Relaxed point defects in CaLiSb (Pnma)

Each is one defect in a periodic cell, named by the atoms that it adds and removes. Nearby atoms may have rearranged, and its site needn't be the most stable one. Unless it was free, the lattice is the bulk crystal's, which may come from another functional.

Li in place of one Sb atom (Ca16Li17Sb15, charge -2, atomic moments summing to 0.5 μB), relaxed in r2SCAN+rVV10:
48
Lattice="-7.6234 0 8.2637 -7.6234 0 -8.2637 -7.6234 -9.2358 0" pbc="T T T"
Li -14.095 -8.13 -7.724
Ca -11.538 -5.81 -6.572
Ca -7.668 -1.094 -5.797
Li -13.191 -8.067 -4.988
Sb -13.193 -3.475 -4.969
Li -10.277 -3.469 -4.731
Li -12.6 -1.16 -3.559
Li -12.574 -5.786 -3.506
Li -4.976 -1.113 -3.532
Sb -9.644 -5.757 -3.316
Sb -9.708 -1.161 -3.294
Ca -15.095 -8.069 -2.521
Ca -15.168 -3.492 -2.484
Ca -7.542 -3.448 -2.453
Ca -11.396 -8.062 -1.721
Ca -11.374 -3.454 -1.681
Ca -19.002 -8.089 -1.616
Sb -13.504 -1.184 -0.905
Sb -5.874 -5.766 -0.838
Sb -13.496 -5.747 -0.762
Sb -5.862 -1.168 -0.798
Li -16.405 -5.791 -0.6
Li -8.78 -5.78 -0.601
Li -8.766 -1.143 -0.602
Li -14.089 -8.073 0.591
Li -6.464 -3.479 0.608
Li -14.104 -3.435 0.607
Sb -16.981 -8.083 0.843
Sb -9.423 -8.082 0.794
Sb -17.019 -3.461 0.817
Sb -9.388 -3.461 0.817
Ca -11.504 -5.772 1.686
Ca -3.883 -1.156 1.674
Ca -11.562 -1.12 1.661
Ca -15.291 -5.753 2.443
Ca -7.644 -5.839 2.464
Ca -7.677 -1.172 2.452
Sb -13.189 -8.081 3.303
Sb -13.19 -3.462 3.331
Li -10.24 -8.084 3.544
Li -10.277 -3.465 3.527
Li -17.884 -8.079 3.559
Li -12.595 -5.778 4.735
Sb -9.66 -1.161 4.936
Sb -9.706 -5.77 4.966
Ca -15.176 -8.094 5.787
Ca -11.384 -3.466 6.577
Li -8.784 -1.162 7.65

Li in place of one Sb atom (Ca16Li17Sb15, charge -4), relaxed in r2SCAN+rVV10:
48
Lattice="-7.6234 0 8.2637 -7.6234 0 -8.2637 -7.6234 -9.2358 0" pbc="T T T"
Li -14.105 -8.084 -7.696
Ca -11.549 -5.829 -6.569
Ca -7.657 -1.052 -5.781
Li -13.166 -8.076 -4.965
Sb -13.188 -3.454 -4.95
Li -10.304 -3.468 -4.719
Li -12.558 -5.767 -3.551
Li -12.611 -1.158 -3.549
Li -4.998 -1.153 -3.515
Sb -9.623 -5.739 -3.308
Sb -9.736 -1.168 -3.292
Ca -15.083 -8.092 -2.606
Ca -15.156 -3.493 -2.498
Ca -7.53 -3.427 -2.482
Ca -11.421 -8.081 -1.774
Ca -11.365 -3.447 -1.658
Ca -19.005 -8.088 -1.579
Sb -5.866 -5.752 -0.861
Sb -13.5 -1.169 -0.871
Sb -13.494 -5.749 -0.792
Sb -5.868 -1.199 -0.785
Li -16.397 -5.802 -0.604
Li -8.768 -5.767 -0.602
Li -8.77 -1.134 -0.602
Li -14.1 -8.087 0.548
Li -6.475 -3.505 0.606
Li -14.123 -3.439 0.604
Sb -9.448 -8.086 0.751
Sb -17.025 -3.461 0.829
Sb -9.387 -3.456 0.827
Sb -16.957 -8.089 0.856
Ca -11.513 -5.781 1.673
Ca -3.902 -1.15 1.668
Ca -11.574 -1.091 1.725
Ca -15.284 -5.773 2.445
Ca -7.646 -1.17 2.45
Ca -7.643 -5.859 2.487
Sb -13.178 -8.08 3.298
Sb -13.187 -3.486 3.296
Li -10.211 -8.075 3.544
Li -10.285 -3.475 3.545
Li -17.86 -8.061 3.573
Li -12.596 -5.765 4.725
Sb -9.64 -1.173 4.934
Sb -9.72 -5.758 4.991
Ca -15.173 -8.105 5.785
Ca -11.377 -3.464 6.605
Li -8.819 -1.165 7.65

Li in place of one Sb atom (Ca16Li17Sb15, charge -1, atomic moments summing to 0.8 μB), relaxed in r2SCAN+rVV10:
48
Lattice="-7.6234 0 8.2637 -7.6234 0 -8.2637 -7.6234 -9.2358 0" pbc="T T T"
Li -14.11 -8.084 -7.727
Ca -11.505 -5.767 -6.586
Ca -7.686 -1.132 -5.788
Li -13.212 -8.076 -4.997
Sb -13.195 -3.468 -4.96
Li -10.283 -3.467 -4.729
Li -12.58 -5.786 -3.53
Li -12.6 -1.159 -3.542
Li -4.973 -1.133 -3.527
Sb -9.656 -5.767 -3.321
Sb -9.704 -1.164 -3.296
Ca -15.134 -8.083 -2.491
Ca -15.174 -3.48 -2.468
Ca -7.557 -3.454 -2.453
Ca -18.998 -8.081 -1.657
Ca -11.389 -8.08 -1.718
Ca -11.37 -3.467 -1.681
Sb -13.485 -5.758 -0.796
Sb -5.868 -5.763 -0.834
Sb -13.491 -1.163 -0.848
Sb -5.867 -1.167 -0.802
Li -16.399 -5.787 -0.603
Li -8.781 -5.782 -0.609
Li -8.772 -1.151 -0.601
Li -14.09 -8.072 0.592
Li -6.46 -3.47 0.606
Li -14.099 -3.445 0.606
Sb -16.998 -8.081 0.83
Sb -9.393 -8.085 0.808
Sb -17.01 -3.46 0.814
Sb -9.384 -3.467 0.814
Ca -11.508 -5.775 1.689
Ca -11.51 -1.162 1.676
Ca -3.882 -1.157 1.678
Ca -7.677 -1.16 2.447
Ca -15.299 -5.759 2.451
Ca -7.685 -5.785 2.458
Sb -13.187 -8.082 3.308
Sb -13.189 -3.465 3.328
Li -17.882 -8.087 3.543
Li -10.236 -8.088 3.539
Li -10.279 -3.472 3.534
Li -12.596 -5.772 4.732
Sb -9.661 -1.162 4.937
Sb -9.699 -5.769 4.961
Ca -15.183 -8.088 5.786
Ca -11.369 -3.457 6.576
Li -8.779 -1.162 7.653

Li in place of one Sb atom (Ca16Li17Sb15, charge -3, atomic moments summing to 0.3 μB), relaxed in r2SCAN+rVV10:
48
Lattice="-7.6234 0 8.2637 -7.6234 0 -8.2637 -7.6234 -9.2358 0" pbc="T T T"
Li -14.095 -8.084 -7.717
Ca -11.564 -5.827 -6.569
Ca -7.648 -1.075 -5.783
Li -13.181 -8.083 -4.98
Sb -13.188 -3.442 -4.956
Li -10.286 -3.468 -4.73
Li -12.603 -1.149 -3.555
Li -12.582 -5.772 -3.541
Li -4.986 -1.149 -3.516
Sb -9.644 -5.756 -3.31
Sb -9.718 -1.159 -3.29
Ca -15.067 -8.091 -2.578
Ca -15.159 -3.496 -2.49
Ca -7.537 -3.424 -2.483
Ca -11.399 -8.079 -1.739
Ca -11.37 -3.447 -1.68
Ca -18.997 -8.087 -1.589
Sb -5.876 -5.75 -0.87
Sb -13.5 -1.178 -0.886
Sb -13.49 -5.754 -0.784
Sb -5.864 -1.184 -0.778
Li -16.399 -5.804 -0.603
Li -8.774 -5.767 -0.6
Li -8.782 -1.135 -0.602
Li -14.099 -8.075 0.575
Li -6.471 -3.496 0.607
Li -14.115 -3.441 0.602
Sb -9.433 -8.077 0.779
Sb -17.018 -3.464 0.825
Sb -9.393 -3.454 0.825
Sb -16.973 -8.082 0.856
Ca -11.505 -5.779 1.679
Ca -3.881 -1.157 1.678
Ca -11.57 -1.097 1.694
Ca -15.296 -5.76 2.445
Ca -7.663 -1.171 2.442
Ca -7.645 -5.838 2.486
Sb -13.188 -8.08 3.299
Sb -13.189 -3.486 3.3
Li -10.232 -8.08 3.544
Li -10.283 -3.471 3.532
Li -17.873 -8.084 3.57
Li -12.595 -5.771 4.716
Sb -9.647 -1.173 4.948
Sb -9.713 -5.768 4.979
Ca -15.173 -8.102 5.786
Ca -11.374 -3.475 6.6
Li -8.802 -1.166 7.662

Ca in place of one Sb atom (Ca17Li16Sb15, charge +1, atomic moments summing to 0.6 μB), loosely relaxed in r2SCAN+rVV10:
48
Lattice="-7.6234 0 8.2637 -7.6234 0 -8.2637 -7.6234 -9.2358 0" pbc="T T T"
Li -13.929 -8.091 -7.572
Ca -11.537 -5.483 -6.743
Ca -7.648 -1.102 -5.819
Ca -11.785 -8.079 -4.871
Sb -13.235 -3.441 -4.932
Li -10.289 -3.442 -4.746
Li -12.685 -1.123 -3.542
Sb -9.809 -5.864 -3.397
Li -12.804 -5.666 -3.421
Li -5.188 -1.242 -3.412
Sb -9.716 -1.146 -3.333
Ca -15.08 -8.081 -2.594
Ca -15.269 -3.446 -2.455
Ca -7.645 -3.488 -2.438
Ca -19.04 -8.081 -1.688
Ca -11.446 -3.477 -1.739
Ca -11.452 -8.078 -1.464
Sb -13.55 -1.172 -0.859
Sb -5.924 -5.76 -0.845
Sb -13.583 -5.754 -0.727
Sb -5.966 -1.171 -0.736
Li -16.478 -5.817 -0.637
Li -8.868 -5.81 -0.624
Li -8.858 -1.12 -0.636
Li -14.272 -8.07 0.63
Li -6.493 -3.503 0.585
Li -14.139 -3.417 0.577
Sb -9.403 -3.538 0.748
Sb -17.03 -3.385 0.746
Sb -17.228 -8.083 0.879
Sb -9.374 -8.085 0.86
Ca -11.552 -1.453 1.519
Ca -11.557 -5.795 1.729
Ca -3.933 -1.134 1.719
Ca -7.701 -1.318 2.35
Ca -7.639 -5.826 2.434
Ca -15.329 -5.599 2.358
Sb -13.415 -8.081 3.329
Sb -13.232 -3.484 3.362
Li -16.435 -8.082 3.45
Li -10.314 -8.087 3.538
Li -10.286 -3.496 3.516
Li -12.687 -5.809 4.734
Sb -9.717 -5.786 4.927
Sb -9.815 -1.066 4.859
Ca -15.195 -8.088 6.027
Ca -11.445 -3.452 6.519
Li -8.869 -1.132 7.636

Ca in place of one Sb atom (Ca17Li16Sb15, charge +3), loosely relaxed in r2SCAN+rVV10:
48
Lattice="-7.6234 0 8.2637 -7.6234 0 -8.2637 -7.6234 -9.2358 0" pbc="T T T"
Li -14.033 -8.095 -7.589
Ca -11.493 -5.439 -6.799
Ca -7.754 -1.183 -5.819
Sb -13.24 -3.501 -4.973
Ca -11.544 -8.077 -4.859
Li -10.308 -3.449 -4.744
Li -12.699 -1.149 -3.534
Sb -9.81 -5.878 -3.394
Li -12.772 -5.655 -3.405
Li -5.154 -1.255 -3.407
Sb -9.74 -1.152 -3.335
Ca -15.244 -8.08 -2.486
Ca -15.277 -3.455 -2.451
Ca -7.656 -3.479 -2.43
Ca -19.065 -8.084 -1.689
Ca -11.436 -3.472 -1.723
Ca -11.399 -8.077 -1.386
Sb -13.577 -5.786 -0.773
Sb -5.939 -5.777 -0.803
Sb -13.555 -1.161 -0.819
Sb -5.966 -1.126 -0.791
Li -16.488 -5.791 -0.636
Li -8.862 -5.815 -0.627
Li -8.867 -1.14 -0.636
Li -14.258 -8.069 0.649
Li -6.487 -3.482 0.555
Li -14.135 -3.428 0.554
Sb -9.397 -3.541 0.734
Sb -17.017 -3.382 0.731
Sb -17.227 -8.084 0.871
Sb -9.347 -8.085 0.898
Ca -11.509 -1.49 1.475
Ca -11.564 -5.791 1.727
Ca -3.94 -1.131 1.706
Ca -7.708 -1.336 2.342
Ca -7.747 -5.749 2.412
Ca -15.33 -5.575 2.358
Sb -13.405 -8.085 3.332
Li -16.287 -8.082 3.42
Sb -13.236 -3.43 3.369
Li -10.351 -8.087 3.547
Li -10.294 -3.489 3.519
Li -12.691 -5.806 4.749
Sb -9.731 -5.783 4.923
Sb -9.807 -1.053 4.862
Ca -15.198 -8.086 6.026
Ca -11.441 -3.454 6.518
Li -8.852 -1.128 7.635

Ca in place of one Sb atom (Ca17Li16Sb15, charge -1), loosely relaxed in r2SCAN+rVV10:
48
Lattice="-7.6234 0 8.2637 -7.6234 0 -8.2637 -7.6234 -9.2358 0" pbc="T T T"
Li -13.933 -8.097 -7.642
Ca -11.546 -5.539 -6.71
Ca -7.582 -1.075 -5.825
Ca -11.896 -8.064 -4.895
Sb -13.216 -3.424 -4.924
Li -10.276 -3.434 -4.754
Li -12.661 -1.118 -3.563
Sb -9.792 -5.854 -3.412
Li -12.814 -5.63 -3.41
Li -5.208 -1.265 -3.402
Sb -9.705 -1.139 -3.339
Ca -15.006 -8.08 -2.627
Ca -7.618 -3.484 -2.464
Ca -15.248 -3.444 -2.483
Ca -11.429 -3.462 -1.741
Ca -19.044 -8.084 -1.633
Ca -11.461 -8.087 -1.551
Sb -5.919 -5.745 -0.87
Sb -13.538 -1.185 -0.899
Sb -13.573 -5.754 -0.71
Sb -5.946 -1.192 -0.731
Li -16.458 -5.822 -0.642
Li -8.849 -5.802 -0.612
Li -8.858 -1.124 -0.646
Li -14.243 -8.075 0.616
Li -6.478 -3.518 0.584
Li -14.132 -3.419 0.569
Sb -17.024 -3.388 0.747
Sb -9.393 -8.077 0.849
Sb -9.401 -3.524 0.755
Sb -17.191 -8.082 0.875
Ca -11.575 -1.392 1.553
Ca -11.56 -5.787 1.721
Ca -3.945 -1.148 1.694
Ca -15.308 -5.618 2.349
Ca -7.667 -1.307 2.346
Ca -7.575 -5.842 2.449
Sb -13.39 -8.077 3.322
Sb -13.221 -3.501 3.336
Li -16.52 -8.077 3.443
Li -10.34 -8.083 3.545
Li -10.274 -3.497 3.513
Li -12.668 -5.799 4.724
Sb -9.791 -1.066 4.843
Sb -9.714 -5.791 4.934
Ca -15.177 -8.099 5.98
Ca -11.448 -3.456 6.542
Li -8.867 -1.128 7.636

Ca in place of one Sb atom (Ca17Li16Sb15, charge +2, atomic moments summing to 0.3 μB), loosely relaxed in r2SCAN+rVV10:
48
Lattice="-7.6234 0 8.2637 -7.6234 0 -8.2637 -7.6234 -9.2358 0" pbc="T T T"
Li -13.96 -8.14 -7.576
Ca -11.504 -5.462 -6.773
Ca -7.703 -1.16 -5.844
Sb -13.238 -3.505 -4.956
Ca -11.676 -8.068 -4.867
Li -10.288 -3.441 -4.748
Li -12.682 -1.153 -3.547
Sb -9.801 -5.864 -3.401
Li -12.796 -5.694 -3.362
Li -5.16 -1.229 -3.431
Sb -9.707 -1.143 -3.342
Ca -15.155 -8.053 -2.5
Ca -15.279 -3.454 -2.451
Ca -7.648 -3.486 -2.429
Ca -19.051 -8.091 -1.69
Ca -11.431 -3.48 -1.732
Ca -11.439 -8.055 -1.437
Sb -13.555 -1.185 -0.87
Sb -5.927 -5.78 -0.806
Sb -5.964 -1.14 -0.775
Sb -13.587 -5.751 -0.708
Li -16.487 -5.798 -0.632
Li -8.866 -5.812 -0.626
Li -8.858 -1.126 -0.636
Li -14.266 -8.071 0.65
Li -6.493 -3.488 0.569
Li -14.134 -3.417 0.573
Sb -9.405 -3.535 0.742
Sb -17.024 -3.376 0.73
Sb -17.228 -8.078 0.872
Sb -9.356 -8.088 0.881
Ca -11.55 -1.454 1.494
Ca -11.557 -5.789 1.739
Ca -3.941 -1.131 1.702
Ca -7.709 -5.776 2.402
Ca -15.325 -5.586 2.355
Ca -7.714 -1.33 2.353
Sb -13.413 -8.094 3.335
Li -16.363 -8.077 3.433
Sb -13.236 -3.455 3.377
Li -10.332 -8.09 3.542
Li -10.292 -3.484 3.514
Li -12.69 -5.818 4.749
Sb -9.72 -5.787 4.921
Sb -9.819 -1.053 4.857
Ca -15.197 -8.086 6.027
Ca -11.45 -3.445 6.506
Li -8.865 -1.126 7.622

Ca in place of one Sb atom (Ca17Li16Sb15, charge +4, atomic moments summing to 0.2 μB), loosely relaxed in r2SCAN+rVV10:
48
Lattice="-7.6234 0 8.2637 -7.6234 0 -8.2637 -7.6234 -9.2358 0" pbc="T T T"
Li -14.082 -8.082 -7.657
Ca -11.496 -5.436 -6.811
Ca -7.805 -1.237 -5.837
Sb -13.244 -3.52 -4.965
Ca -11.436 -8.08 -4.86
Li -10.312 -3.458 -4.744
Li -12.706 -1.145 -3.527
Sb -9.816 -5.884 -3.396
Li -12.735 -5.622 -3.382
Li -5.094 -1.299 -3.371
Sb -9.745 -1.154 -3.338
Ca -15.339 -8.088 -2.374
Ca -15.282 -3.462 -2.447
Ca -7.66 -3.469 -2.437
Ca -19.086 -8.082 -1.698
Ca -11.428 -3.458 -1.724
Ca -11.375 -8.077 -1.351
Sb -13.583 -5.799 -0.789
Sb -5.945 -5.771 -0.807
Sb -13.566 -1.159 -0.811
Sb -5.963 -1.117 -0.798
Li -16.503 -5.769 -0.63
Li -8.856 -5.816 -0.632
Li -8.884 -1.167 -0.635
Li -6.494 -3.48 0.541
Li -14.132 -3.432 0.545
Li -14.221 -8.073 0.67
Sb -9.401 -3.543 0.72
Sb -17.02 -3.381 0.726
Sb -17.237 -8.088 0.859
Sb -9.317 -8.084 0.923
Ca -11.498 -1.499 1.456
Ca -11.561 -5.79 1.727
Ca -3.937 -1.136 1.72
Ca -15.331 -5.571 2.347
Ca -7.712 -1.349 2.334
Ca -7.799 -5.69 2.406
Sb -13.398 -8.083 3.334
Sb -13.24 -3.404 3.343
Li -16.23 -8.083 3.395
Li -10.307 -3.484 3.522
Li -10.342 -8.085 3.554
Li -12.693 -5.788 4.744
Sb -9.738 -5.782 4.928
Sb -9.811 -1.051 4.862
Ca -15.202 -8.084 6.007
Ca -11.427 -3.47 6.531
Li -8.855 -1.124 7.631

One interstitial Li atom (Ca32Li33Sb32, charge +1), relaxed in r2SCAN+rVV10:
97
Lattice="7.6234 -9.2358 8.2637 -7.6234 -9.2358 8.2637 7.6234 -9.2358 -8.2637" pbc="T T T"
Ca 7.554 -10.393 -5.81
Sb 9.687 -12.699 -4.952
Li 4.995 -12.705 -4.751
Li 4.994 -8.081 -4.749
Sb 5.592 -10.394 -3.279
Ca 7.704 -12.726 -2.462
Ca 3.809 -12.913 -1.807
Ca 3.812 -7.873 -1.803
Sb 1.732 -15.047 -0.803
Sb 9.375 -15.001 -0.798
Sb 1.853 -10.392 -0.785
Sb 1.732 -5.737 -0.805
Li 4.616 -10.397 -0.736
Li 6.452 -14.996 -0.613
Li 6.927 -10.393 -0.542
Li 1.15 -17.337 0.61
Li 8.792 -17.311 0.624
Li 1.192 -12.703 0.614
Li 8.803 -12.664 0.585
Li 1.189 -8.08 0.613
Li 1.149 -3.446 0.609
Sb 5.815 -12.62 0.742
Sb 5.816 -8.161 0.742
Sb 5.873 -17.306 0.812
Sb 13.486 -17.325 0.819
Ca 3.756 -19.626 1.679
Ca 11.37 -19.626 1.689
Ca 3.739 -15.011 1.69
Ca 11.38 -14.997 1.687
Ca 3.74 -5.771 1.69
Ca 3.674 -10.389 1.935
Ca 7.57 -19.629 2.448
Ca -0.064 -15.011 2.435
Ca 7.561 -15.001 2.425
Ca -0.064 -5.775 2.434
Ca -0.066 -10.393 2.467
Ca 7.534 -10.393 2.5
Sb 9.696 -21.952 3.347
Sb 2.063 -17.32 3.313
Sb 9.697 -17.304 3.344
Sb 9.659 -12.682 3.298
Sb 2.041 -12.718 3.362
Sb 2.042 -8.065 3.36
Li 4.989 -21.936 3.522
Li 4.989 -17.32 3.522
Li -2.644 -12.686 3.518
Li 4.977 -12.717 3.532
Li -2.644 -8.099 3.517
Li 4.976 -8.066 3.533
Li 2.693 -19.628 4.71
Li 2.65 -15.023 4.748
Li 10.232 -14.94 4.7
Li 2.649 -5.761 4.747
Li 10.31 -19.627 4.765
Li 2.588 -10.391 4.818
Sb 5.605 -19.628 4.942
Sb -2.049 -14.98 4.916
Sb 5.577 -15.001 4.927
Sb -2.058 -10.393 4.95
Sb 5.532 -10.391 4.943
Sb -2.049 -5.805 4.915
Ca 7.691 -21.948 5.816
Ca 0.081 -17.292 5.804
Ca 7.692 -17.305 5.815
Ca 0.061 -12.703 5.846
Ca 7.681 -12.685 5.82
Ca 0.06 -8.079 5.845
Ca 3.917 -21.953 6.569
Ca 3.918 -17.305 6.568
Ca -3.742 -12.689 6.586
Ca 3.871 -12.709 6.585
Ca -3.742 -8.097 6.585
Ca 3.871 -8.077 6.586
Sb 1.897 -19.628 7.406
Sb -5.868 -10.392 7.45
Sb 1.752 -15.021 7.466
Sb 1.747 -10.392 7.486
Li 6.456 -24.258 7.657
Li 6.495 -19.627 7.662
Li -1.17 -15.022 7.651
Li 6.456 -14.997 7.656
Li -1.16 -10.392 7.67
Li 6.453 -10.391 7.663
Li 1.184 -17.354 8.849
Li 1.171 -12.71 8.888
Sb 5.899 -21.933 9.068
Sb 5.898 -17.321 9.068
Sb -1.749 -12.713 9.077
Sb 5.861 -12.691 9.081
Ca 3.765 -19.627 9.952
Ca 3.756 -15.019 9.951
Ca -0.062 -15.02 10.69
Sb 2.036 -17.337 11.561
Li 2.653 -19.628 12.998
Li 2.607 -15.082 12.964
Sb -2.047 -15.018 13.191
Ca 0.059 -17.331 14.084

Sb in place of one Li atom (Ca32Li31Sb33, charge +2), relaxed in r2SCAN+rVV10:
96
Lattice="7.6234 -9.2358 8.2637 -7.6234 -9.2358 8.2637 7.6234 -9.2358 -8.2637" pbc="T T T"
Ca 7.522 -10.492 -5.703
Sb 9.678 -12.701 -4.946
Li 4.973 -12.713 -4.733
Li 4.961 -8.08 -4.694
Sb 5.556 -10.385 -3.303
Ca 7.694 -12.71 -2.422
Ca 3.927 -12.636 -1.715
Ca 3.874 -8.079 -1.661
Sb 1.784 -14.903 -0.923
Sb 9.393 -15.018 -0.809
Sb 1.751 -10.393 -0.823
Sb 1.75 -5.765 -0.824
Li 6.454 -15.014 -0.606
Li 6.463 -10.401 -0.593
Sb 1.153 -17.316 0.627
Li 8.792 -17.316 0.593
Li 1.14 -12.671 0.608
Li 8.784 -12.704 0.606
Li 1.162 -8.079 0.601
Li 1.139 -3.488 0.607
Sb 5.816 -17.316 0.812
Sb 13.414 -17.316 0.837
Sb 5.863 -12.704 0.81
Sb 5.878 -8.08 0.802
Ca 3.773 -19.653 1.712
Ca 11.34 -19.686 1.71
Ca 3.775 -14.979 1.714
Ca 11.34 -14.947 1.709
Ca 3.746 -10.387 1.672
Ca 3.746 -5.773 1.671
Ca 7.548 -19.621 2.43
Ca 7.548 -15.009 2.43
Ca -0.064 -10.375 2.45
Ca 7.562 -10.397 2.421
Ca -0.066 -5.785 2.45
Ca -0.102 -14.903 2.561
Sb 9.675 -21.929 3.323
Sb 9.694 -17.316 3.283
Sb 2.056 -12.694 3.318
Sb 9.676 -12.703 3.321
Sb 2.067 -8.079 3.325
Li 4.975 -21.945 3.526
Sb 2.098 -17.314 3.512
Li 5.003 -17.316 3.533
Li -2.651 -12.683 3.53
Li 4.975 -12.688 3.527
Li -2.62 -8.081 3.503
Li 4.968 -8.08 3.493
Li 10.256 -19.609 4.734
Li 10.256 -15.022 4.734
Li 2.647 -10.396 4.728
Li 2.647 -5.763 4.727
Li 2.663 -19.678 4.783
Li 2.663 -14.952 4.785
Sb 5.553 -19.618 4.929
Sb 5.553 -15.015 4.93
Sb -2.047 -10.392 4.945
Sb 5.576 -10.388 4.931
Sb -2.049 -5.77 4.944
Sb -2.069 -15.01 4.961
Ca 7.653 -21.875 5.766
Ca 7.683 -17.316 5.813
Ca 7.656 -12.758 5.764
Ca 0.073 -12.686 5.841
Ca 0.073 -8.08 5.808
Ca 0.022 -17.315 5.902
Ca -3.698 -12.759 6.548
Ca -3.694 -8.08 6.519
Ca 3.854 -8.08 6.505
Ca 3.886 -21.944 6.588
Ca 3.886 -17.316 6.613
Ca 3.883 -12.687 6.589
Sb -5.842 -10.492 7.339
Sb 1.755 -19.631 7.459
Sb 1.754 -15.001 7.462
Sb 1.767 -10.378 7.456
Li 6.43 -24.212 7.63
Li 6.43 -10.42 7.63
Li 6.463 -19.62 7.659
Li -1.162 -14.994 7.671
Li 6.463 -15.011 7.659
Li -1.169 -10.381 7.658
Li 1.175 -17.316 8.871
Li 1.16 -12.691 8.871
Sb 5.877 -21.938 9.081
Sb 5.886 -17.316 9.073
Sb -1.762 -12.69 9.073
Sb 5.876 -12.693 9.082
Ca 3.761 -19.625 9.924
Ca 3.761 -15.008 9.925
Ca -0.062 -14.999 10.683
Sb 2.082 -17.316 11.559
Li 2.705 -19.627 12.925
Li 2.704 -15.005 12.926
Sb -2.048 -15.009 13.194
Ca 0.036 -17.316 13.91

Ca in place of one Li atom (Ca33Li31Sb32, charge +1), relaxed in r2SCAN+rVV10:
96
Lattice="7.6234 -9.2358 8.2637 -7.6234 -9.2358 8.2637 7.6234 -9.2358 -8.2637" pbc="T T T"
Ca 7.498 -10.509 -5.686
Sb 9.685 -12.715 -4.938
Li 4.957 -12.702 -4.74
Li 4.954 -8.082 -4.709
Sb 5.545 -10.388 -3.289
Ca 7.695 -12.713 -2.427
Ca 3.903 -12.66 -1.701
Ca 3.863 -8.08 -1.663
Sb 1.809 -14.925 -0.92
Sb 9.383 -15.019 -0.818
Sb 1.749 -10.388 -0.813
Sb 1.75 -5.772 -0.811
Li 6.459 -15.017 -0.613
Li 6.47 -10.397 -0.593
Li 8.771 -17.316 0.594
Li 1.156 -12.693 0.598
Li 8.794 -12.71 0.601
Li 1.16 -8.081 0.596
Li 1.156 -3.467 0.599
Ca 1.252 -17.314 0.659
Sb 5.805 -17.317 0.799
Sb 13.471 -17.317 0.844
Sb 5.879 -12.695 0.807
Sb 5.881 -8.082 0.81
Ca 3.803 -19.708 1.726
Ca 11.344 -19.629 1.685
Ca 11.344 -15.005 1.687
Ca 3.803 -14.926 1.726
Ca 3.747 -10.386 1.675
Ca 3.749 -5.778 1.676
Ca 7.556 -19.619 2.435
Ca 7.557 -15.012 2.435
Ca -0.056 -10.383 2.429
Ca 7.577 -10.395 2.427
Ca -0.056 -5.779 2.428
Ca -0.126 -14.886 2.578
Sb 9.681 -21.921 3.298
Sb 9.663 -17.315 3.316
Sb 2.062 -12.682 3.327
Sb 9.682 -12.711 3.3
Sb 2.065 -8.08 3.31
Li 4.993 -21.962 3.535
Sb 2.071 -17.316 3.491
Li 4.987 -17.316 3.525
Li -2.666 -12.696 3.524
Li 4.993 -12.672 3.536
Li -2.604 -8.081 3.479
Li 4.963 -8.083 3.512
Li 10.255 -19.616 4.735
Li 10.255 -15.016 4.736
Li 2.655 -10.379 4.731
Li 2.655 -5.782 4.732
Li 2.662 -19.668 4.778
Li 2.663 -14.964 4.779
Sb 5.562 -19.632 4.926
Sb 5.564 -15.002 4.928
Sb -2.032 -10.399 4.922
Sb 5.583 -10.386 4.939
Sb -2.03 -5.764 4.92
Sb -2.078 -15.011 4.974
Ca 7.695 -21.904 5.779
Ca 7.679 -17.317 5.82
Ca 0.072 -12.687 5.837
Ca 7.694 -12.73 5.78
Ca 0.083 -8.082 5.795
Ca 0.031 -17.318 5.889
Ca -3.671 -8.08 6.457
Ca 3.888 -21.953 6.585
Ca 3.866 -17.316 6.564
Ca -3.721 -12.737 6.563
Ca 3.887 -12.68 6.585
Ca 3.882 -8.08 6.568
Sb -5.815 -10.47 7.345
Sb 1.758 -10.378 7.444
Sb 1.756 -19.637 7.459
Sb 1.755 -14.996 7.461
Li 6.462 -19.631 7.649
Li 6.484 -24.239 7.653
Li -1.155 -15.002 7.671
Li 6.462 -15.003 7.65
Li -1.165 -10.382 7.651
Li 6.485 -10.395 7.654
Li 1.183 -17.317 8.87
Li 1.17 -12.687 8.865
Sb 5.874 -17.318 9.049
Sb 5.871 -21.943 9.076
Sb -1.745 -12.703 9.07
Sb 5.871 -12.691 9.076
Ca 3.761 -19.63 9.922
Ca 3.761 -15.004 9.921
Ca -0.046 -15.002 10.69
Sb 2.097 -17.315 11.558
Li 2.698 -19.652 12.937
Li 2.699 -14.979 12.936
Sb -2.042 -15.014 13.201
Ca 0.055 -17.317 13.93
